Relaxed surfaces of Ti3VC3N (R3m)

Miller indices refer to the conventional cell with roughly a = 3.0 Å, c = 29.5 Å. A slab's termination, or an adsorbate's site, needn't be the most stable one. Unless it was free, the lattice is the bulk crystal's, which may come from another functional.

A (01-18) slab (15 C, 5 N, 15 Ti and 5 V atoms), relaxed in r2SCAN with the first 8 atoms held:
40
Lattice="3.0144 0 0 0 12.0198 0 0 0 23.2913" pbc="T T F"
Ti 1.507 1.397 11.634
V 1.507 7.417 11.642
C 0 8.869 11.606
Ti 1.507 10.378 11.611
N 0 2.929 11.656
Ti 1.507 4.473 11.685
C 0 5.949 11.666
C 0 11.939 11.652
C 0 2.951 7.349
C 0 11.864 7.336
Ti 1.507 1.379 7.433
N 0 5.944 7.414
C 0 8.965 7.376
Ti 1.507 4.427 7.507
Ti 1.507 7.472 7.501
V 1.507 10.417 7.562
C 1.507 1.422 9.495
Ti 0 2.888 9.547
N 1.507 4.437 9.486
C 1.507 7.461 9.524
C 1.507 10.38 9.467
Ti 0 11.909 9.537
Ti 0 5.994 9.585
V 0 8.912 9.567
Ti 0 2.963 13.74
V 0 5.918 13.716
Ti 0 8.862 13.723
Ti 0 11.893 13.73
N 1.507 1.421 13.815
C 1.507 4.448 13.79
C 1.507 7.364 13.761
C 1.507 10.418 13.807
V 1.507 4.423 15.708
Ti 1.507 1.455 15.794
Ti 1.507 7.367 15.816
Ti 1.507 10.404 15.829
C 0 2.943 15.919
C 0 5.841 15.908
N 0 11.95 15.894
C 0 8.913 15.959
